Relaxed structures: amorphous SiO2/HfO2 with an oxide layer of 75% Cs and 25% Y

Each slab has the added oxide between SiO2 below and HfO2 above. Learned potentials melted, quenched and relaxed it. DFT then relaxed only its middle, for up to 12 steps.

A slab (Cs6Hf24O102Si24Y2), relaxed in r2SCAN:
158
Lattice="10.5 0 0 0 10.5 0 0 0 30" pbc="T T F"
O 1.71 0.561 5.171
O 2.025 3.406 5.299
O 8.828 3.955 5.61
O 2.77 6.049 5.561
O 9.518 6.581 5.551
O 10.242 9.147 5.645
O 4.935 7.755 5.674
O 2.35 8.626 5.679
Si 1.447 2 5.892
O 10.325 1.927 6.015
Si 1.227 9.735 6.015
O 7.623 1.511 6.12
Si 3.375 7.465 6.13
O 7.717 8.217 6.226
Si 2.111 4.739 6.275
Si 9.323 7.994 6.333
Si 8.882 2.516 6.387
Si 9.522 5.212 6.394
Si 6.15 8.318 6.646
O 5.924 9.937 6.738
O 0.576 4.932 6.773
Si 6.875 0.625 7.286
O 2.175 1.933 7.349
O 3.033 4.495 7.571
O 1.116 10.161 7.604
O 8.635 5.38 7.761
O 3.365 7.484 7.755
O 9.944 7.774 7.839
O 8.842 2.826 7.985
O 5.944 7.46 8.026
O 8.086 10.448 8.131
O 5.98 1.523 8.278
Si 1.67 0.915 8.502
Si 8.258 4.146 8.737
Si 4.543 7.228 8.844
O 6.67 3.954 8.96
Si 3.42 4.411 9.126
O 2.851 0.308 9.43
Si 5.835 2.672 9.405
Si 10.269 7.972 9.396
O 0.829 1.865 9.545
O 4.294 3.092 9.481
O 4.276 5.75 9.481
O 9.808 9.464 9.817
Si 8.422 10.295 9.756
O 1.324 7.887 9.919
O 4.577 8.302 10.017
O 2.113 4.188 10.071
O 8.74 3.883 10.262
O 9.494 6.847 10.282
O 8.745 1.22 10.459
O 7.318 9.48 10.612
Si 1.427 2.854 10.722
O 6.499 2.353 10.869
Si 2.768 0.385 11.051
Si 8.134 2.575 11.09
O 2.544 1.922 11.504
Si 1.58 8.301 11.487
Si 4.439 8.656 11.574
O 1.562 9.932 11.598
O 4.132 10.273 11.664
O 0.428 3.327 11.852
Si 9.498 6.867 11.923
O 3.062 7.872 12.048
Si 7.282 9.03 12.238
O 0.411 7.619 12.369
O 8.228 7.699 12.409
O 5.744 8.382 12.436
O 8.515 2.914 12.619
O 9.483 5.408 12.563
Si 9.845 3.873 12.976
O 7.625 10.184 13.224
Cs 2.824 4.849 13.645
Cs 5.453 1.491 13.918
O 10.366 3.7 14.436
Cs 0.39 0.683 14.494
O 4.924 3.865 15.309
O 2.304 2.594 15.897
Cs 7.619 3.57 15.978
Cs 8.412 8.575 16.019
Cs 2.41 8.431 16.382
O 9.359 1.221 16.591
Y 0.52 3.824 16.7
O 2.376 5.218 16.725
Hf 3.718 3.668 16.763
O 9.592 5.55 16.779
O 4.031 2.291 18.347
O 0.79 10.184 18.331
O 0.753 2.338 18.408
O 7.74 10.098 18.353
O 3.967 10.162 18.376
Hf 9.382 0.926 18.52
O 4.343 4.842 18.453
O 0.779 7.41 18.482
O 4.178 7.361 18.517
O 7.599 7.397 18.506
O 7.694 2.225 18.566
O 7.529 4.915 18.552
O 0.683 4.912 18.689
Hf 9.359 6.041 18.7
Y 5.935 0.815 18.761
Hf 2.357 0.833 18.894
Hf 2.41 6.048 18.87
Hf 5.94 6.112 19.03
Hf 0.638 8.759 20.009
Hf 4.136 8.764 20.046
Hf 7.741 8.797 20.011
Hf 0.621 3.479 20.132
Hf 4.224 3.482 20.119
Hf 7.673 3.499 20.094
O 9.468 9.903 20.138
O 9.37 4.641 20.249
O 5.906 9.781 20.233
O 2.509 4.611 20.289
O 2.385 9.896 20.337
O 5.896 4.66 20.446
O 9.438 7.383 20.447
O 2.433 2.085 20.508
O 5.846 2.125 20.518
O 9.479 2.124 20.464
O 2.455 7.335 20.498
O 5.907 7.341 20.564
O 4.174 3.247 22.19
O 0.668 3.251 22.184
O 7.674 3.254 22.195
O 0.673 8.497 22.18
O 4.183 8.495 22.185
O 7.689 8.502 22.189
O 0.675 0.723 22.374
O 4.181 0.72 22.377
O 7.679 0.724 22.385
O 0.678 5.969 22.382
O 4.179 5.968 22.386
O 7.678 5.975 22.392
Hf 2.427 1.835 22.663
Hf 5.929 1.838 22.676
Hf 9.427 1.843 22.669
Hf 2.428 7.081 22.667
Hf 5.929 7.086 22.674
Hf 9.431 7.09 22.671
Hf 0.674 4.498 23.774
Hf 4.175 4.497 23.778
Hf 7.676 4.504 23.782
Hf 4.18 9.749 23.768
Hf 0.679 9.751 23.764
Hf 7.684 9.752 23.774
O 2.419 3.201 24.139
O 9.427 3.209 24.147
O 2.428 8.454 24.133
O 5.934 8.455 24.144
O 9.439 8.458 24.146
O 2.43 0.396 24.189
O 5.929 0.396 24.198
O 9.432 0.402 24.196
O 5.922 3.204 24.151
O 2.426 5.645 24.201
O 5.923 5.647 24.206
O 9.428 5.652 24.203

A slab (Cs6Hf24O102Si24Y2), relaxed in r2SCAN:
158
Lattice="10.5 0 0 0 10.5 0 0 0 30" pbc="T T F"
O 8.546 9.016 5.066
O 9.991 1.163 5.263
O 8.214 6.169 5.295
O 1.482 3.083 5.691
O 9.409 3.753 5.708
Si 7.879 7.685 5.829
Si 9.007 10.452 5.817
O 6.736 4.058 5.892
O 7.59 0.715 6.034
O 2.165 5.665 5.975
O 6.249 7.796 5.985
Si 10.462 2.546 6.052
Si 8.198 4.75 6.138
O 4.088 3.887 6.312
O 3.49 7.952 6.278
Si 2.477 4.132 6.459
O 5.176 10.099 6.501
Si 4.969 8.501 6.723
Si 5.566 3.624 6.94
Si 2.273 7.023 6.873
O 0.841 7.789 6.922
Si 6.334 0.602 7.053
O 9.816 9.944 7.142
O 5.664 2.043 7.253
O 8.616 7.689 7.267
O 10.492 2.224 7.635
Si 10.016 8.405 7.643
O 8.33 4.993 7.755
O 2.137 4.033 8.044
O 5.89 4.426 8.339
O 4.992 8.235 8.311
O 6.987 0.029 8.418
O 2.608 6.528 8.398
Si 7.31 4.896 9.019
Si 0.014 1.664 9.142
O 0.789 0.252 9.188
Si 3.66 7.822 9.204
O 10.035 8.197 9.214
O 2.448 8.851 9.207
Si 2.077 5.048 9.304
O 8.943 1.519 9.535
Si 7.671 0.555 9.799
O 7.152 6.265 9.894
O 7.945 3.867 10.127
O 3.461 4.72 10.083
O 0.839 5.495 10.098
O 0.82 2.559 10.229
Si 1.688 9.905 10.239
O 6.479 1.245 10.636
O 4.151 7.319 10.597
Si 9.558 8.741 10.645
O 8.346 9.807 10.578
O 2.837 0.086 11.037
O 0.515 9.2 11.244
Si 7.538 6.61 11.448
O 8.858 7.572 11.536
Si 3.676 4.303 11.621
O 4.901 3.253 11.656
Si 8.383 3.796 11.709
Si 0.938 2.735 11.862
Si 5.965 2.036 11.978
O 9.928 3.469 12.141
O 2.22 3.79 12.167
Si 4.583 7.182 12.172
O 6.235 7.22 12.191
O 8.047 5.297 12.27
O 7.374 2.765 12.482
O 4.085 5.628 12.517
O 1.225 1.522 12.826
Cs 0.845 6.445 12.818
O 5.259 1.093 13.043
O 3.898 8.288 13.063
Y 3.252 0.065 13.177
Cs 9.929 2.466 15.233
O 3.129 10.439 15.233
Cs 4.494 3.228 15.357
Cs 6.419 9.968 15.417
O 9.127 10.164 16.064
Cs 3.1 6.713 16.163
Cs 8.581 6.683 16.413
O 0.509 4.953 16.991
O 5.865 5.031 17.027
Si 10.186 10.11 17.213
O 0.685 0.939 17.333
O 0.53 8.692 17.344
Y 3.232 10.382 17.311
O 4.74 1.489 17.489
O 4.685 8.541 17.456
Hf 0.711 4.897 18.827
O 9.643 10.178 18.824
Hf 6.015 4.946 18.867
O 1.86 3.04 19
O 7.084 3.016 18.988
O 1.863 6.76 19.016
O 7.096 6.89 18.968
O 6.869 10.175 19.071
Hf 5.529 8.426 19.212
Hf 5.56 1.501 19.271
O 1.753 10.136 19.269
O 4.424 10.227 19.256
Hf 0.483 1.486 19.375
O 9.861 6.381 19.449
Hf 0.498 8.317 19.389
O 9.881 3.422 19.453
O 4.638 6.332 19.535
O 4.639 3.58 19.592
Hf 8.23 10.17 20.533
Hf 8.252 3.016 20.597
Hf 3.035 3.095 20.641
Hf 3.055 6.756 20.649
Hf 8.242 6.842 20.608
O 9.471 1.308 20.735
O 9.477 8.524 20.731
Hf 3.126 10.181 20.734
O 4.218 8.427 20.848
O 4.215 1.455 20.889
O 2.053 4.923 21.047
O 7.385 4.933 20.961
O 6.977 1.416 21.109
O 1.684 1.458 21.101
O 1.702 8.36 21.118
O 6.976 8.441 21.118
O 2.936 3.173 22.772
O 8.186 3.174 22.779
O 2.938 6.672 22.771
O 8.189 6.67 22.778
O 2.937 10.169 22.77
O 8.189 10.171 22.779
O 0.408 3.176 22.967
O 5.661 3.177 22.97
O 0.41 6.675 22.969
O 5.662 6.677 22.972
O 0.409 10.176 22.97
O 5.662 10.178 22.97
Hf 1.524 1.427 23.255
Hf 6.776 1.427 23.262
Hf 1.525 4.926 23.255
Hf 6.776 4.927 23.264
Hf 1.526 8.426 23.256
Hf 6.777 8.427 23.263
Hf 4.189 3.176 24.356
Hf 9.441 3.175 24.361
Hf 4.189 6.676 24.357
Hf 9.441 6.675 24.361
Hf 4.188 10.175 24.356
Hf 9.441 10.175 24.362
O 2.894 1.424 24.726
O 8.145 1.427 24.735
O 2.896 4.927 24.727
O 8.146 4.927 24.737
O 2.896 8.424 24.728
O 8.147 8.423 24.736
O 0.087 1.427 24.783
O 5.335 1.426 24.783
O 0.089 4.925 24.782
O 5.336 4.926 24.784
O 0.088 8.427 24.782
O 5.335 8.428 24.783

A slab (Cs6Hf24O102Si24Y2), relaxed in r2SCAN:
158
Lattice="10.5 0 0 0 10.5 0 0 0 30" pbc="T T F"
O 1.194 2.421 5.023
O 9.444 0.815 5.382
O 3.773 2.955 5.448
O 1.853 4.984 5.405
O 1.628 7.661 5.5
Si 2.246 3.444 5.74
O 3.962 6.274 5.727
O 5.391 8.342 5.656
O 7.312 9.922 5.681
O 5.031 0.62 5.797
Si 0.433 1.247 5.844
O 1.341 10.381 5.801
O 9.752 8.802 5.971
Si 2.404 6.354 6.095
O 6.418 5.698 6.228
Si 0.856 8.887 6.239
Si 8.786 10.09 6.234
Si 5.823 9.786 6.27
Si 4.861 2.137 6.355
O 6.269 3.005 6.367
Si 5.295 6.881 6.37
Si 6.443 4.4 7.22
O 0.125 1.775 7.348
O 2.088 3.343 7.339
O 2.34 6.485 7.724
O 1.108 8.76 7.836
O 8.699 10.322 7.849
O 4.353 1.982 7.906
O 5.719 9.681 7.899
O 5.27 7.155 7.972
O 5.158 4.375 8.215
Si 0.986 2.712 8.328
O 7.704 4.504 8.251
Si 1.553 7.498 8.738
Si 5.941 8.342 8.828
Si 4.421 3.172 8.986
O 0.121 3.906 8.975
O 7.515 8.449 9.212
Si 8.222 9.936 9.349
O 1.561 1.969 9.64
O 0.642 6.474 9.654
O 3.195 3.704 9.838
O 2.624 8.018 9.842
Si 7.788 4.607 9.899
O 5.389 2.44 10.017
O 7.261 0.53 10.136
Si 0.214 4.958 10.152
O 5.18 8.631 10.196
O 9.496 9.778 10.317
O 6.537 5.523 10.439
O 7.805 3.094 10.53
O 9.149 5.22 10.548
Si 6.688 1.929 10.735
Si 3.82 8.163 10.896
Si 2.275 2.802 10.974
O 1.109 4.122 11.3
O 4.291 6.739 11.605
Si 5.758 5.967 11.815
O 1.949 1.32 11.894
O 3.417 9.379 11.908
Si 9.76 9.49 11.89
O 0.878 9.334 12.038
O 3.483 3.109 12.188
O 6.133 2.004 12.285
O 9.164 8.026 12.292
Si 2.129 10.312 12.428
O 6.68 7.018 12.623
O 5.564 4.614 12.676
Si 4.944 3.092 12.907
O 9.25 0.079 12.951
Cs 1.205 6.564 13.338
Si 8.155 7.238 13.355
Cs 8.787 3.124 13.477
O 8.846 5.912 13.854
Cs 5.56 10.141 13.99
O 2.307 10.307 14.036
O 4.854 2.737 14.443
O 7.829 8.289 14.561
Cs 2.035 2.887 14.991
Y 9.226 9.865 15.006
O 8.067 0.878 15.985
Y 1.97 9.874 16.078
O 0.209 0.737 16.203
Cs 6.987 6.022 16.276
O 0.124 8.55 16.297
O 2.887 8.073 16.889
Cs 5.594 2.287 17.186
O 3.042 0.745 17.349
Hf 9.286 1.434 17.379
O 9.014 3.36 17.423
O 9.739 6.078 17.822
Hf 0.383 7.619 18.013
O 5.13 6.557 18.645
O 7.939 0.744 18.731
Hf 3.564 7.739 18.683
O 1.953 6.451 18.897
Hf 9.115 4.589 18.96
O 0.837 1.577 19.055
Hf 2.67 0.492 19.194
O 1.695 9.159 19.192
O 7.326 5.183 19.429
O 9.755 8.431 19.428
O 4.344 9.559 19.386
O 3.993 1.771 20.03
O 0.356 4.496 20.012
O 8.947 2.914 20.413
O 3.823 4.743 20.432
Hf 5.694 5.725 20.424
Hf 7.883 1.225 20.552
Hf 1.916 5.572 20.682
Hf 0.34 2.271 20.814
O 3.966 7.378 20.852
Hf 0.35 9.176 20.85
Hf 5.287 8.867 21.038
O 9.538 0.377 21.052
O 6.579 7.383 21.341
O 6.428 0.141 21.431
O 1.561 0.397 21.354
Hf 4.117 3.002 21.434
O 6.027 3.732 21.371
O 1.205 7.347 21.441
O 1.944 3.523 21.521
O 5.28 2.05 23.069
O 0.03 2.051 23.067
O 0.028 5.553 23.066
O 5.278 5.553 23.067
O 0.029 9.053 23.065
O 5.278 9.05 23.066
O 2.558 2.044 23.263
O 7.807 2.045 23.264
O 2.557 5.543 23.262
O 7.808 5.543 23.265
O 2.557 9.044 23.263
O 7.807 9.044 23.262
Hf 1.445 7.294 23.549
Hf 1.444 0.294 23.552
Hf 6.694 0.293 23.55
Hf 1.445 3.794 23.551
Hf 6.695 3.795 23.552
Hf 6.694 7.294 23.551
Hf 4.03 2.043 24.653
Hf 9.281 2.045 24.653
Hf 4.029 5.543 24.652
Hf 9.281 5.544 24.651
Hf 4.03 9.042 24.651
Hf 9.28 9.044 24.651
O 0.076 0.299 25.025
O 5.326 0.296 25.023
O 0.076 3.799 25.021
O 5.325 3.798 25.024
O 0.076 7.299 25.022
O 5.325 7.298 25.024
O 2.885 0.293 25.077
O 8.135 0.294 25.076
O 2.884 3.793 25.077
O 8.135 3.794 25.08
O 2.885 7.293 25.075
O 8.136 7.294 25.076

A slab (Cs6Hf24O102Si24Y2), relaxed in r2SCAN:
158
Lattice="10.5 0 0 0 10.5 0 0 0 30" pbc="T T F"
O 4.05 3.231 5.091
O 6.595 4.036 5.164
O 1.349 4.02 5.344
O 7.47 6.649 5.355
O 6.12 1.372 5.501
O 5.039 7.69 5.51
O 3.249 5.728 5.574
Si 5.555 2.891 5.676
O 6.96 9.418 5.711
Si 2.902 4.169 5.824
O 9.084 4.483 5.763
Si 7.578 5.099 5.928
Si 6.583 7.89 5.991
O 8.576 0.774 6.183
Si 0.034 3.964 6.328
Si 3.808 7.034 6.338
Si 7.029 0.372 6.437
O 2.605 8.134 6.448
O 0.008 2.388 6.716
O 0.534 10.145 6.68
Si 9.966 0.881 6.993
O 5.448 2.96 7.283
Si 1.488 8.949 7.334
O 2.979 3.756 7.415
O 0.316 5.029 7.52
O 6.995 5.216 7.464
O 6.71 7.757 7.615
O 4.504 6.445 7.712
O 0.514 7.755 7.89
O 6.599 0.377 8.062
Si 4.164 3.02 8.239
Si 6.077 6.374 8.182
O 2.411 9.719 8.42
O 9.461 0.794 8.522
Si 0.559 6.25 8.531
O 3.743 1.508 8.648
O 2.151 6.124 9.077
Si 2.549 0.597 9.304
O 1.184 1.529 9.507
O 4.573 3.68 9.598
Si 6.801 10.382 9.572
O 6.347 6.717 9.767
Si 10.088 1.439 9.867
O 10.164 6.282 9.899
O 7.864 9.13 9.876
O 9.183 2.811 10.077
O 5.573 9.442 10.179
O 6.976 1.307 10.341
Si 2.942 6.376 10.503
Si 6.628 8.175 10.484
O 2.79 0.006 10.797
O 6.775 3.973 10.822
O 3.377 7.926 10.773
O 0.877 8.475 10.826
Si 7.725 2.663 10.852
O 4.285 5.612 10.972
Si 5.079 4.154 11.057
O 9.804 0.593 11.233
Si 0.357 6.955 11.251
Si 2.338 9.034 11.379
O 1.726 6.065 11.564
O 6.809 7.831 12.077
O 8.171 2.282 12.402
O 4.731 3.483 12.415
Si 8.804 0.757 12.547
O 10.055 7.045 12.604
O 7.517 10.254 12.578
O 2.2 9.146 12.968
Cs 4.581 0.859 13.269
Cs 7.98 5.297 13.323
Si 7.176 8.834 13.366
O 9.622 0.446 13.886
Y 0.188 8.88 13.893
Cs 3.757 5.884 14.023
O 8.499 8.494 14.243
O 6.052 9.046 14.447
Cs 1.17 2.333 14.956
O 6.249 1.151 15.837
Y 7.955 10.366 15.755
O 0.906 9.191 15.853
O 2.009 4.804 15.984
O 4.941 4.168 16.493
Cs 3.948 9.004 16.616
O 9.593 0.997 16.791
O 3.303 2.154 17.095
Cs 7.488 5.672 17.139
Hf 5.451 2.345 17.162
O 8.782 9.003 17.335
Hf 3.089 4.306 17.423
Hf 0.151 9.964 17.494
O 7.247 2.889 17.975
O 1.984 10.435 18.524
O 4.838 0.716 18.644
O 3.105 5.947 18.695
O 7.168 0.046 18.949
O 1.825 3.284 18.946
O 4.524 3.307 19.016
Hf 3.094 1.661 19.128
Hf 8.288 1.741 19.175
O 0.303 8.487 19.155
O 9.723 0.227 19.437
O 8.553 6.998 19.366
Hf 8.506 9.085 19.36
Si 2.719 6.016 20.249
O 9.521 2.813 20.349
Hf 1.721 9.695 20.348
Hf 5.591 0.067 20.416
O 6.454 5.186 20.367
Hf 10.456 6.924 20.549
O 6.675 8.65 20.548
O 6.838 1.9 20.645
O 1.255 5.24 20.583
O 2.075 7.524 20.607
O 3.713 9.626 20.6
O 1.666 1.317 20.724
Hf 0.84 3.176 20.703
Hf 5.514 3.475 20.672
Hf 7.36 6.752 20.97
O 4.267 1.765 21.11
O 3.83 5.221 21.156
O 9.115 5.551 21.267
O 9.33 8.507 21.255
O 0.161 3.477 22.795
O 5.412 3.475 22.8
O 0.159 6.975 22.788
O 5.409 6.974 22.794
O 0.163 10.48 22.793
O 5.414 10.479 22.799
O 2.881 3.476 22.994
O 8.131 3.474 22.993
O 2.878 6.976 22.983
O 8.129 6.975 22.983
O 2.884 10.479 22.994
O 8.131 10.475 22.99
Hf 3.998 1.728 23.284
Hf 9.247 1.725 23.277
Hf 3.995 5.228 23.278
Hf 9.245 5.226 23.272
Hf 3.995 8.725 23.275
Hf 9.245 8.725 23.27
Hf 1.406 3.476 24.383
Hf 6.659 3.474 24.385
Hf 1.406 6.976 24.375
Hf 6.658 6.973 24.378
Hf 1.409 10.475 24.381
Hf 6.66 10.473 24.384
O 0.11 8.727 24.745
O 0.11 1.728 24.755
O 2.552 1.726 24.808
O 5.361 1.728 24.764
O 7.804 1.722 24.804
O 0.108 5.231 24.751
O 2.551 5.229 24.802
O 5.36 5.229 24.755
O 7.803 5.226 24.799
O 2.553 8.723 24.8
O 5.361 8.724 24.75
O 7.805 8.721 24.8

A slab (Cs6Hf24O102Si24Y2), relaxed in r2SCAN:
158
Lattice="10.5 0 0 0 10.5 0 0 0 30" pbc="T T F"
O 5.556 5.339 5.194
O 2.915 6.08 5.221
O 3.831 10.454 5.234
O 4.749 7.971 5.315
O 6.627 9.704 5.338
O 1.243 9.675 5.469
O 7.293 3.114 5.747
Si 4.431 6.442 5.7
O 9.223 9.119 5.737
Si 5.069 9.499 5.774
O 1.045 4.351 5.855
O 0.517 7.113 5.854
Si 2.395 0.167 6.032
O 1.891 1.73 6.087
Si 1.555 5.878 6.111
O 9.864 2.401 6.158
Si 6.113 4.17 6.193
Si 0.204 8.68 6.245
Si 7.862 9.688 6.415
Si 0.844 2.901 6.591
Si 8.362 2.306 6.724
O 4.822 3.277 6.665
O 8.015 0.734 6.903
O 4.457 6.346 7.314
O 5.171 9.845 7.373
O 6.718 4.893 7.532
O 2.683 10.059 7.519
O 7.599 8.615 7.63
O 1.917 5.953 7.692
O 0.293 8.938 7.852
Si 4.509 2.993 8.245
O 8.348 3.036 8.195
O 0.941 3.118 8.205
O 3.85 1.557 8.444
Si 3.371 5.82 8.377
Si 4.021 10.445 8.354
Si 7.117 3.914 8.775
O 3.652 4.265 8.794
O 5.873 2.95 9.132
Si 6.999 8.463 9.073
O 5.523 7.865 9.228
Si 0.297 8.929 9.507
O 7.97 7.31 9.652
Si 0.777 3.285 9.819
O 3.597 6.463 9.863
O 6.989 9.857 9.886
O 4.23 10.06 9.878
O 1.377 10.069 9.993
O 7.55 4.675 10.091
O 0.503 7.457 10.151
O 9.457 9.555 10.151
O 0.78 4.847 10.256
O 9.9 2.682 10.382
O 1.901 2.241 10.497
Si 4.874 7.2 10.541
Si 7.709 6.154 10.716
Si 8.181 10.073 10.966
Si 1.583 0.741 11.113
Si 0.265 6.151 11.18
O 6.139 6.406 11.297
O 8.246 1.111 11.395
O 9.089 6.084 11.538
Si 4.189 9.865 11.48
O 4.227 8.233 11.62
Si 9.536 2.03 11.843
O 2.87 0.185 11.983
O 0.314 0.953 12.111
Cs 6.008 2.988 12.325
O 7.806 9.204 12.291
O 5.432 10.396 12.356
O 0.982 6.179 12.566
O 9.244 3.001 13.026
Si 6.637 9.754 13.347
O 7.258 0.558 14.09
Cs 3.171 6.975 14.135
Cs 1.186 3.789 14.307
O 6.178 8.588 14.303
Cs 8.112 6.087 14.633
O 5.6 3.103 15.285
Hf 6.551 1.413 15.732
O 5.471 6.239 15.766
Cs 9.807 9.635 16.008
O 5.268 0.132 16.137
Y 5.462 8.399 16.469
Hf 5.25 4.536 16.623
O 3.135 8.248 16.648
O 3.222 4.52 16.737
O 7.986 1.285 17.07
O 7.263 4.494 17.252
Cs 2.876 1.18 17.36
O 7.507 8.204 17.372
O 4.8 3.326 18.516
Hf 2.992 8.185 18.543
O 4.51 6.552 18.642
O 4.566 9.473 18.574
O 9.654 2.957 18.71
O 9.584 6.338 18.713
Hf 8.321 4.628 18.847
Y 3.084 4.826 18.854
Hf 8.246 1.371 19.018
O 1.439 9.344 18.992
O 9.128 9.957 18.997
Hf 8.225 7.962 19.131
O 1.863 6.659 19.265
O 6.455 0.886 19.688
O 7.218 6.113 19.686
O 7.33 3.18 19.858
O 1.308 1.259 20.091
O 1.457 4.391 20.241
Hf 5.434 2.776 20.288
O 6.672 8.458 20.324
Hf 5.237 9.936 20.342
Hf 0.206 10.066 20.312
Hf 0.257 2.855 20.431
Hf 0.291 6.219 20.36
Hf 5.452 6.621 20.398
O 4.523 4.712 20.795
O 9.785 8.088 20.781
O 4.234 1.191 20.876
O 9.348 1.221 20.869
O 9.471 4.678 20.86
O 4.093 8.171 20.864
O 0.179 2.922 22.508
O 5.429 2.922 22.506
O 0.18 6.423 22.51
O 5.43 6.424 22.508
O 0.183 9.917 22.513
O 5.431 9.92 22.509
O 2.903 2.93 22.702
O 8.152 2.921 22.7
O 2.901 6.433 22.704
O 8.153 6.425 22.704
O 2.903 9.928 22.703
O 8.154 9.922 22.703
Hf 4.018 1.178 22.99
Hf 9.268 1.173 22.991
Hf 4.017 4.681 22.99
Hf 9.268 4.674 22.991
Hf 4.02 8.179 22.992
Hf 9.272 8.174 22.995
Hf 1.432 2.929 24.092
Hf 6.68 2.922 24.091
Hf 1.432 6.429 24.096
Hf 6.683 6.423 24.093
Hf 1.435 9.927 24.097
Hf 6.684 9.922 24.093
O 0.137 1.179 24.466
O 2.578 1.18 24.515
O 5.385 1.177 24.465
O 7.828 1.172 24.515
O 0.136 4.679 24.466
O 2.579 4.68 24.516
O 5.386 4.677 24.464
O 7.828 4.671 24.514
O 0.141 8.173 24.471
O 2.584 8.181 24.523
O 5.391 8.174 24.466
O 7.832 8.174 24.521

A slab (Cs6Hf24O102Si24Y2), relaxed in r2SCAN:
158
Lattice="10.5 0 0 0 10.5 0 0 0 30" pbc="T T F"
O 7.792 6.409 5.224
O 9.318 0.576 5.338
O 5.131 6.697 5.332
O 4.4 3.028 5.414
O 6.5 4.325 5.377
O 0.735 9.336 5.362
O 9.634 3.344 5.508
O 1.735 3.892 5.599
O 2.828 7.731 5.621
O 7.236 1.981 5.663
O 10.344 5.91 5.715
Si 6.416 5.857 5.799
Si 8.843 1.992 5.998
Si 5.953 2.95 5.979
O 9.013 8.357 5.978
Si 0.259 4.372 6.119
Si 9.833 9.723 6.074
Si 9.035 6.769 6.18
Si 2.049 9.017 6.219
Si 3.193 3.701 6.327
O 2.794 10.474 6.327
Si 3.943 6.858 6.435
O 3.531 5.275 6.808
O 3.059 2.506 7.45
O 6.294 5.914 7.428
O 9.304 1.963 7.567
O 5.747 2.725 7.568
Si 2.815 0.906 7.679
O 0.318 4.396 7.746
O 4.352 7.884 7.671
O 1.593 8.544 7.702
O 9.842 10.011 7.674
O 8.743 6.346 7.752
Si 10.226 0.905 8.401
O 1.346 0.961 8.37
Si 7.461 5.685 8.53
O 3.918 0.04 8.565
O 7.516 4.09 8.847
Si 4.157 8.939 8.942
Si 6.585 2.743 8.97
O 1.182 6.514 9.191
Si 1.401 8.091 9.218
O 7.386 1.34 9.329
Si 0.554 4.962 9.326
O 6.766 6.382 9.762
O 8.084 8.507 9.848
O 9.884 1.309 9.928
O 2.875 8.453 9.857
O 5.459 8.744 9.894
O 0.266 8.985 9.986
O 1.521 3.994 10.059
O 5.606 2.889 10.251
O 9.75 5.413 10.369
Cs 3.86 5.472 10.382
Si 6.711 7.849 10.402
Si 8.414 1.202 10.622
Si 9.34 8.895 10.79
O 8.736 10.286 11.432
O 7.848 2.315 11.646
Si 6.293 2.994 11.786
O 6.469 4.626 11.83
Si 9.822 6.084 11.877
O 9.645 7.735 11.861
O 6.68 7.405 11.957
Cs 2.52 2.235 12.059
O 0.76 5.828 12.547
Si 6.915 5.923 12.669
O 8.54 5.701 12.843
O 5.458 2.338 12.913
Cs 1.887 9.022 13.313
O 3.3 5.545 13.421
O 4.308 8.029 13.831
Si 1.694 5.396 13.871
O 5.999 5.95 13.998
Si 4.418 6.526 14.248
O 1.3 3.894 14.251
O 1.444 6.518 14.998
Cs 7.345 1.558 15.163
O 0.34 0.918 15.409
O 4.146 6.25 15.837
Cs 8.521 6.469 16.048
Y 0.428 3.033 16.081
O 8.962 3.634 16.581
Hf 0.185 9.903 16.602
O 1.697 8.607 16.67
Hf 2.471 6.525 16.841
Cs 5.217 9.172 16.821
O 8.792 9.462 16.911
O 1.376 4.815 17.107
O 0.639 0.208 18.288
O 3.513 5.215 18.43
O 7.1 2.372 18.466
O 0.189 2.698 18.467
O 3.173 7.64 18.457
O 7.146 7.568 18.464
O 3.307 2.657 18.64
Hf 8.744 3.683 18.573
O 0.003 8.146 18.758
Y 5.29 3.797 18.862
O 7.239 4.971 18.905
Hf 8.419 9.016 18.872
O 3.618 10.348 18.885
Hf 1.794 4.032 18.97
Hf 1.969 9.218 19.02
O 6.759 10.144 19.133
O 9.982 5.179 19.203
O 9.014 0.071 20.142
Hf 7.19 1.231 20.12
Hf 0.111 1.298 20.088
Hf 3.377 1.313 20.141
Hf 3.595 6.517 20.137
Hf 6.804 6.559 20.142
Hf 0.096 6.735 20.187
O 5.185 5.245 20.423
O 1.801 5.458 20.355
O 1.693 0.104 20.55
O 5.287 2.202 20.528
O 8.843 2.621 20.509
O 1.719 2.659 20.636
O 8.682 7.617 20.604
O 5.227 7.78 20.616
O 1.86 7.927 20.648
O 0.02 1.395 22.289
O 3.517 1.397 22.289
O 7.018 1.397 22.29
O 0.02 6.647 22.281
O 3.521 6.648 22.28
O 7.021 6.648 22.282
O 0.02 3.922 22.479
O 3.517 3.922 22.476
O 7.019 3.924 22.478
O 0.019 9.174 22.478
O 3.525 9.175 22.477
O 7.023 9.177 22.475
Hf 1.768 2.805 22.771
Hf 5.267 2.808 22.768
Hf 8.768 2.808 22.77
Hf 1.772 8.059 22.761
Hf 5.273 8.059 22.762
Hf 8.77 8.059 22.764
Hf 0.02 0.142 23.872
Hf 3.522 0.143 23.871
Hf 7.022 0.143 23.872
Hf 0.021 5.395 23.866
Hf 3.519 5.395 23.864
Hf 7.02 5.396 23.866
O 1.768 1.436 24.247
O 5.265 1.44 24.244
O 8.772 1.438 24.244
O 1.768 6.688 24.233
O 5.27 6.691 24.236
O 8.773 6.689 24.238
O 1.77 4.246 24.295
O 5.268 4.25 24.29
O 8.769 4.248 24.293
O 1.773 9.493 24.291
O 5.275 9.496 24.293
O 8.768 9.494 24.296
